Relaxed structures from a DFT study of CH3CHCHC adsorbed on Ni/Si-terminated NiSi(010) (axes b < a < c)

They can include metastable forms and reference structures, such as a clean host or a free molecule. Learned potentials proposed many of the starting structures, and made any amorphous part.

A slab (C4H5Ni40Si40), relaxed in rev-vdW-DF2 with the first 32 atoms held:
89
Lattice="11.2008 0 0 -5.6004 10.3126 0 0 0 25" pbc="T T F"
Ni 1.742 0.04 6
Ni 7.342 0.04 6
Si -0.473 0.931 6
Si 5.128 0.931 6
Ni 1.058 2.618 6
Ni 6.659 2.618 6
Si 3.273 3.509 6
Si 8.873 3.509 6
Ni 1.742 5.196 6
Ni 7.343 5.196 6
Si -0.473 6.087 6
Si 5.128 6.087 6
Ni 1.058 7.774 6
Ni 6.659 7.774 6
Si -2.328 8.666 6
Si 3.273 8.666 6
Si 2.328 1.647 7.682
Si 7.928 1.647 7.682
Ni -1.058 2.538 7.682
Ni 4.542 2.538 7.682
Si 0.473 4.225 7.682
Si 6.073 4.225 7.682
Ni -1.742 5.117 7.682
Ni 3.858 5.117 7.682
Si -3.273 6.803 7.682
Si 2.328 6.803 7.682
Ni -1.058 7.695 7.682
Ni 4.542 7.695 7.682
Si 0.473 9.382 7.682
Si 6.073 9.382 7.682
Ni -1.742 10.273 7.682
Ni 3.858 10.273 7.682
Ni 1.733 0.066 9.35
Si 5.172 0.956 9.308
Ni 6.684 2.635 9.346
Si 3.271 3.556 9.346
Si 5.155 6.046 9.343
Ni 6.653 7.779 9.34
Si -2.366 8.657 9.33
Si 3.241 8.69 9.319
Ni 7.359 0.06 9.367
Si -0.503 0.961 9.38
Ni 1.034 2.64 9.363
Si 8.904 3.495 9.399
Ni 1.729 5.204 9.373
Ni 7.36 5.196 9.371
Si -0.483 6.068 9.368
Ni 1.054 7.77 9.377
Ni 4.549 7.684 10.856
Ni -1.715 10.291 10.905
Si 2.385 1.693 10.966
Ni 4.545 2.564 10.97
Si 6.093 4.214 11.032
Si 2.379 6.775 11.036
Ni -1.096 7.674 10.989
Si 0.412 9.389 10.994
Si 6.05 9.407 10.989
Si 7.91 1.632 11.087
Si 0.42 4.19 11.055
Ni -1.775 5.114 11.081
Ni 3.932 5.134 11.113
Si -3.308 6.826 11.074
Ni 3.877 10.265 11.086
Ni -1.122 2.504 11.188
Ni 1.859 0.103 12.423
Ni 1.096 2.602 12.545
Ni 1.746 5.184 12.543
Ni 1.019 7.791 12.479
Ni 7.264 0.037 12.556
Ni 6.588 2.643 12.602
Ni 7.242 5.287 12.616
Ni 6.626 7.93 12.633
Si 3.154 8.598 12.591
Si -2.355 8.68 12.623
Si 5.123 0.887 12.651
Si 3.222 3.442 12.677
Si 8.695 3.532 12.732
Si -0.382 6.047 12.665
Si -0.314 0.78 12.792
Si 5.12 6.145 12.833
C 4.596 7.822 13.566
C 5.372 8.704 14.33
C 4.997 10.162 14.515
H 3.916 10.228 14.749
H 6.154 8.324 15.006
H 1.295 0.502 15.367
C 0.22 0.529 15.612
H -0.065 1.584 15.733
H 0.075 0.022 16.579

A slab (C4H5Ni40Si40), relaxed in rev-vdW-DF2 with the first 32 atoms held:
89
Lattice="11.2008 0 0 -5.6004 10.3126 0 0 0 25" pbc="T T F"
Ni 1.742 0.04 6
Ni 7.342 0.04 6
Si -0.473 0.931 6
Si 5.128 0.931 6
Ni 1.058 2.618 6
Ni 6.659 2.618 6
Si 3.273 3.509 6
Si 8.873 3.509 6
Ni 1.742 5.196 6
Ni 7.343 5.196 6
Si -0.473 6.087 6
Si 5.128 6.087 6
Ni 1.058 7.774 6
Ni 6.659 7.774 6
Si -2.328 8.666 6
Si 3.273 8.666 6
Si 2.328 1.647 7.682
Si 7.928 1.647 7.682
Ni -1.058 2.538 7.682
Ni 4.542 2.538 7.682
Si 0.473 4.225 7.682
Si 6.073 4.225 7.682
Ni -1.742 5.117 7.682
Ni 3.858 5.117 7.682
Si -3.273 6.803 7.682
Si 2.328 6.803 7.682
Ni -1.058 7.695 7.682
Ni 4.542 7.695 7.682
Si 0.473 9.382 7.682
Si 6.073 9.382 7.682
Ni -1.742 10.273 7.682
Ni 3.858 10.273 7.682
Ni 7.335 0.066 9.348
Si -0.43 0.955 9.308
Ni 1.084 2.635 9.346
Si 8.87 3.554 9.344
Si -0.441 6.04 9.338
Ni 1.055 7.778 9.338
Si -2.363 8.696 9.316
Si 3.235 8.657 9.331
Ni 1.756 0.063 9.368
Si 5.095 0.962 9.382
Ni 6.633 2.64 9.363
Si 3.306 3.495 9.4
Ni 1.763 5.196 9.372
Ni 7.328 5.202 9.371
Si 5.115 6.068 9.369
Ni 6.653 7.77 9.38
Ni -1.048 7.681 10.835
Ni 3.885 10.292 10.909
Si 7.984 1.692 10.966
Ni -1.056 2.562 10.968
Si 0.493 4.213 11.032
Si -3.216 6.769 11.028
Ni 4.503 7.675 10.993
Si 0.447 9.409 10.984
Si 6.014 9.391 10.998
Si 2.307 1.635 11.088
Si 6.02 4.189 11.057
Ni -1.666 5.129 11.109
Ni 3.825 5.115 11.086
Si 2.289 6.826 11.078
Ni -1.723 10.27 11.091
Ni 4.476 2.506 11.194
Ni 7.453 0.103 12.42
Ni 6.695 2.599 12.546
Ni 7.351 5.182 12.541
Ni 6.631 7.789 12.467
Ni 1.67 0.036 12.561
Ni 0.984 2.645 12.604
Ni 1.633 5.29 12.62
Ni 1.014 7.933 12.636
Si -2.432 8.591 12.567
Si 3.238 8.681 12.622
Si -0.477 0.888 12.655
Si 8.823 3.437 12.678
Si 3.089 3.54 12.734
Si 5.226 6.05 12.663
Si 5.282 0.777 12.803
Si -0.493 6.148 12.833
C -1.01 7.829 13.575
C -0.203 8.686 14.335
C -0.53 10.165 14.533
H -2.725 10.097 14.723
H 0.559 8.271 15.011
H 5.898 0.295 15.116
C 3.766 0.116 15.293
H 3.64 1.191 15.488
H -1.849 9.894 16.257

A slab (C4H5Ni40Si40), relaxed in rev-vdW-DF2 with the first 32 atoms held:
89
Lattice="11.2008 0 0 -5.6004 10.3126 0 0 0 25" pbc="T T F"
Ni 1.742 0.04 6
Ni 7.342 0.04 6
Si -0.473 0.931 6
Si 5.128 0.931 6
Ni 1.058 2.618 6
Ni 6.659 2.618 6
Si 3.273 3.509 6
Si 8.873 3.509 6
Ni 1.742 5.196 6
Ni 7.343 5.196 6
Si -0.473 6.087 6
Si 5.128 6.087 6
Ni 1.058 7.774 6
Ni 6.659 7.774 6
Si -2.328 8.666 6
Si 3.273 8.666 6
Si 2.328 1.647 7.682
Si 7.928 1.647 7.682
Ni -1.058 2.538 7.682
Ni 4.542 2.538 7.682
Si 0.473 4.225 7.682
Si 6.073 4.225 7.682
Ni -1.742 5.117 7.682
Ni 3.858 5.117 7.682
Si -3.273 6.803 7.682
Si 2.328 6.803 7.682
Ni -1.058 7.695 7.682
Ni 4.542 7.695 7.682
Si 0.473 9.382 7.682
Si 6.073 9.382 7.682
Ni -1.742 10.273 7.682
Ni 3.858 10.273 7.682
Si 8.833 3.498 9.319
Si -0.419 6.097 9.298
Ni 1.081 7.79 9.339
Si -2.358 8.717 9.32
Ni 7.351 0.042 9.359
Ni 1.725 0.058 9.384
Si -0.469 0.922 9.359
Si 5.113 0.948 9.378
Ni 1.085 2.619 9.404
Ni 6.636 2.633 9.351
Si 3.287 3.506 9.365
Ni 1.767 5.199 9.356
Ni 7.323 5.215 9.351
Si 5.101 6.107 9.37
Ni 6.624 7.791 9.354
Si 3.299 8.649 9.389
Ni -1.737 5.139 10.888
Ni -1.073 7.726 10.902
Si 7.941 1.655 11.02
Ni -1.069 2.521 10.969
Si 6.074 4.248 11.044
Si 0.398 4.261 10.993
Si -3.241 6.842 10.967
Si 0.458 9.393 10.987
Si 2.372 1.638 11.105
Ni 4.528 2.564 11.066
Ni 3.865 5.115 11.066
Si 2.298 6.775 11.07
Si 6.026 9.317 11.056
Ni -1.698 10.282 11.103
Ni 3.842 10.253 11.053
Ni 4.481 7.637 11.181
Ni 0.97 2.668 12.495
Ni 7.481 5.265 12.491
Ni 0.957 7.825 12.548
Ni -3.852 10.304 12.543
Ni 7.275 0.096 12.554
Si -0.368 0.873 12.635
Ni 6.698 2.686 12.594
Si 8.83 3.485 12.587
Si 3.029 3.606 12.638
Ni 1.522 5.296 12.596
Ni 6.691 7.739 12.573
Si -0.629 6.148 12.668
Si -2.358 8.547 12.687
Si 3.093 8.665 12.689
Si 5.278 5.913 12.794
Si 5.147 0.864 12.865
C 5.019 2.557 13.483
C 4.226 3.546 14.188
C 4.717 4.991 14.432
H 2.734 5.893 14.641
H 5.658 4.934 15.014
H 3.679 3.147 15.061
C 3.675 5.783 15.22
H 4.026 6.797 15.459
H 3.418 5.274 16.164

A slab (C4H5Ni40Si40), relaxed in rev-vdW-DF2 with the first 32 atoms held:
89
Lattice="11.2008 0 0 -5.6004 10.3126 0 0 0 25" pbc="T T F"
Ni 1.742 0.04 6
Ni 7.342 0.04 6
Si -0.473 0.931 6
Si 5.128 0.931 6
Ni 1.058 2.618 6
Ni 6.659 2.618 6
Si 3.273 3.509 6
Si 8.873 3.509 6
Ni 1.742 5.196 6
Ni 7.343 5.196 6
Si -0.473 6.087 6
Si 5.128 6.087 6
Ni 1.058 7.774 6
Ni 6.659 7.774 6
Si -2.328 8.666 6
Si 3.273 8.666 6
Si 2.328 1.647 7.682
Si 7.928 1.647 7.682
Ni -1.058 2.538 7.682
Ni 4.542 2.538 7.682
Si 0.473 4.225 7.682
Si 6.073 4.225 7.682
Ni -1.742 5.117 7.682
Ni 3.858 5.117 7.682
Si -3.273 6.803 7.682
Si 2.328 6.803 7.682
Ni -1.058 7.695 7.682
Ni 4.542 7.695 7.682
Si 0.473 9.382 7.682
Si 6.073 9.382 7.682
Ni -1.742 10.273 7.682
Ni 3.858 10.273 7.682
Si 5.157 0.933 9.325
Ni 6.661 2.636 9.335
Si 8.845 3.506 9.345
Si -0.445 6.098 9.32
Ni 1.071 7.777 9.344
Ni 6.632 7.785 9.344
Si -2.36 8.671 9.331
Ni 1.734 0.055 9.361
Ni 7.349 0.056 9.379
Si -0.476 0.937 9.365
Ni 1.066 2.631 9.385
Si 3.28 3.533 9.351
Ni 1.757 5.203 9.376
Ni 7.334 5.209 9.36
Si 5.111 6.08 9.383
Si 3.271 8.677 9.357
Ni 4.574 2.538 10.946
Si 2.388 1.656 11.028
Ni -1.096 2.541 11.022
Si 0.427 4.241 11.023
Ni -1.742 5.151 10.955
Si -3.27 6.836 11.011
Ni -1.086 7.689 10.985
Ni 4.509 7.706 11.05
Si 0.445 9.348 10.993
Si 6.049 9.373 11.035
Ni -1.722 10.278 10.986
Si 7.881 1.681 11.093
Si 6.112 4.198 11.068
Ni 3.905 5.095 11.128
Si 2.334 6.774 11.068
Ni 3.835 10.295 11.063
Ni 1.767 0.067 12.537
Ni 1.05 2.648 12.502
Ni 7.216 0.083 12.559
Si 8.823 3.555 12.625
Ni 1.719 5.187 12.585
Ni 7.383 5.279 12.56
Ni 1.012 7.799 12.571
Ni 6.704 7.842 12.586
Si 5.045 0.823 12.739
Si -0.362 0.906 12.651
Si 3.2 3.407 12.719
Si -0.424 6.041 12.669
Si 5.251 6.126 12.663
Si -2.347 8.651 12.682
Si 3.121 8.675 12.655
Ni 6.677 2.666 12.808
C 4.586 2.441 13.589
C 5.522 3.035 14.499
H 5.387 4.089 14.781
H 6.647 1.274 15.017
C 6.659 2.37 14.99
H 7.673 4.121 15.749
H 8.652 2.633 15.772
C 7.637 3.034 15.909
H 7.356 2.844 16.96
